Relaxed structures from a DFT study of rock-salt MgO with 1 Be for Mg in 16 formula units; (111) film at -2% biaxial strain

They can include metastable forms, forms that only their symmetry keeps from distorting, and reference structures, such as a clean host or a free molecule. Many lattices were held, and may come from another functional. Learned potentials proposed many of the starting structures, and made any amorphous part.

A crystal, started in the rock salt structure (BeMg15O16), relaxed in PBEsol while clamped as a (111) film:
{"group": "Cm", "cell": {"a": 8.326, "b": 11.612, "c": 7.164, "beta": 124.1}, "sites": [["Be", "2a", 0.4308, 0, 0.6826], ["Mg", "2a", 0.2436, 0.5, 0.2406], ["Mg", "2a", 0.2456, 0, 0.2431], ["Mg", "2a", 0.4987, 0.5, 0.7496], ["Mg", "4b", 0.0015, 0.2527, 0.7557], ["Mg", "4b", 0.1185, 0.127, 0.4969], ["Mg", "4b", 0.1266, 0.3777, 0.5056], ["Mg", "4b", 0.2484, 0.2497, 0.2501], ["Mg", "4b", 0.3662, 0.3773, 0.9949], ["Mg", "4b", 0.3793, 0.1251, 0.0003], ["O", "2a", 0.2536, 0.5, 0.7495], ["O", "2a", 0.2626, 0, 0.7443], ["O", "2a", 0.4983, 0, 0.2501], ["O", "2a", 0.4988, 0.5, 0.2501], ["O", "4b", 0.0003, 0.2507, 0.254], ["O", "4b", 0.1255, 0.3726, 0.0044], ["O", "4b", 0.127, 0.1243, 0.001], ["O", "4b", 0.2484, 0.2498, 0.7497], ["O", "4b", 0.3762, 0.3735, 0.5024], ["O", "4b", 0.3778, 0.1152, 0.5141]]}

A crystal, started in the rock salt structure (BeMg15O16), relaxed in r2SCAN+rVV10 while clamped as a (111) film:
{"group": "Cm", "cell": {"a": 8.283, "b": 11.55, "c": 7.128, "beta": 124.1}, "sites": [["Be", "2a", 0.4276, 0, 0.6793], ["Mg", "2a", 0.2438, 0.5, 0.2408], ["Mg", "2a", 0.2454, 0, 0.2424], ["Mg", "2a", 0.499, 0.5, 0.7497], ["Mg", "4b", 0.0018, 0.2526, 0.756], ["Mg", "4b", 0.118, 0.1272, 0.4967], ["Mg", "4b", 0.127, 0.3777, 0.5058], ["Mg", "4b", 0.2486, 0.2495, 0.2504], ["Mg", "4b", 0.3663, 0.3773, 0.9951], ["Mg", "4b", 0.3796, 0.1252, 0.0006], ["O", "2a", 0.2545, 0.5, 0.7496], ["O", "2a", 0.262, 0, 0.744], ["O", "2a", 0.4984, 0, 0.2502], ["O", "2a", 0.4989, 0.5, 0.2503], ["O", "4b", 0.0004, 0.2508, 0.2541], ["O", "4b", 0.1261, 0.3722, 0.0053], ["O", "4b", 0.1271, 0.1242, 0.0011], ["O", "4b", 0.2485, 0.2498, 0.7498], ["O", "4b", 0.3763, 0.3734, 0.5026], ["O", "4b", 0.3773, 0.1154, 0.5134]]}

A crystal, started in the rock salt structure (BeMg15O16), relaxed in LDA while clamped as a (111) film:
{"group": "Cm", "cell": {"a": 8.224, "b": 11.475, "c": 7.077, "beta": 124.07}, "sites": [["Be", "2a", 0.4358, 0, 0.6876], ["Mg", "2a", 0.2439, 0.5, 0.2411], ["Mg", "2a", 0.246, 0, 0.244], ["Mg", "2a", 0.4988, 0.5, 0.7495], ["Mg", "4b", 0.0012, 0.2526, 0.755], ["Mg", "4b", 0.1192, 0.1267, 0.4973], ["Mg", "4b", 0.1262, 0.3775, 0.5052], ["Mg", "4b", 0.2484, 0.2496, 0.2502], ["Mg", "4b", 0.3666, 0.3771, 0.9952], ["Mg", "4b", 0.3787, 0.125, 0], ["O", "2a", 0.2523, 0.5, 0.7493], ["O", "2a", 0.2625, 0, 0.7448], ["O", "2a", 0.4981, 0, 0.25], ["O", "2a", 0.4989, 0.5, 0.2502], ["O", "4b", 0.0001, 0.2506, 0.2535], ["O", "4b", 0.1248, 0.3731, 0.0031], ["O", "4b", 0.1265, 0.1243, 0.0008], ["O", "4b", 0.2483, 0.2498, 0.7495], ["O", "4b", 0.3758, 0.3736, 0.5021], ["O", "4b", 0.378, 0.1155, 0.5139]]}
